Crystal record: RbK3Po2 (P-4m2)

RbK3Po2 was built from K2Po (Fm-3m; itself a constructed crystal) by replacing 25% of the K by Rb in an ordered pattern.

Method
Structure relaxed by r2SCAN in our DFT code. Also run on that structure: the hybrid HSE06 (VASP) and PBEsol+SOC (VASP). Relaxed separately: PBEsol (our DFT code).

Computing times, on virtual CPUs of a shared AMD EPYC server
Method | k-points | One run
r2SCAN (our DFT code) | 4×4×3 | 63 s on 1 CPU
PBEsol (our DFT code) | 4×4×3 | 53 s on 1 CPU
PBEsol+SOC (VASP) | 4×4×3 | not given
r2SCAN+D3(BJ)-ATM (our DFT code) | 4×4×3 | 40 s on 1 CPU
HLE17 (VASP) | 4×4×3 | not given
HSE06 (VASP) | 2×2×2 | not given
One run is the wall time to compute the 6-atom cell from scratch, at fixed geometry with those k-points, plus any analysis of its bands, orbitals and charges, which differs between methods.

Spin-orbit coupling splits the 6p bands of Po by 2 eV or more, so the gaps, masses and densities of states of a method without it are rough.

Properties
Band gap (eV): r2SCAN gives 1.96, HSE06 gives 2.25, PBEsol gives 1.54, PBEsol+SOC gives 0.99
Formation energy (eV/atom): r2SCAN gives −1.088, PBEsol gives −0.863
Volume per atom (Å³): r2SCAN gives 50.52, PBEsol gives 48.79
Mean static permittivity: r2SCAN gives 5.9, PBEsol gives 6.5
Bulk modulus (GPa): PBEsol gives 12
Harmonic-mean electron mass (m_e): r2SCAN gives 0.271, PBEsol gives 0.246, PBEsol+SOC gives 0.217
Mean electronic permittivity: r2SCAN gives 3.56, PBEsol gives 3.95
Shear modulus (GPa): PBEsol gives 6
Debye temperature from elasticity (K): PBEsol gives 117

In r2SCAN the gap is indirect; the valence edge is mainly Po p.

Stability
At 0 K, r2SCAN finds no imaginary vibration at the zone centre. Its r2SCAN energy of mixing from K2Po and Rb2Po in the Fm-3m structure is +5 meV/atom.

Structure
The crystal is tetragonal (P-4m2). Its primitive cell in POSCAR format:
RbK3Po2
1.0
0 -4.232 -4.232
0 -4.232 4.232
-8.4617 0 0
Rb K Po
1 3 2
Direct
0.5 0 0.75
0 0.5 0.25
0.5 0 0.25
0 0.5 0.75
0 0 0.0067
0.5 0.5 0.4933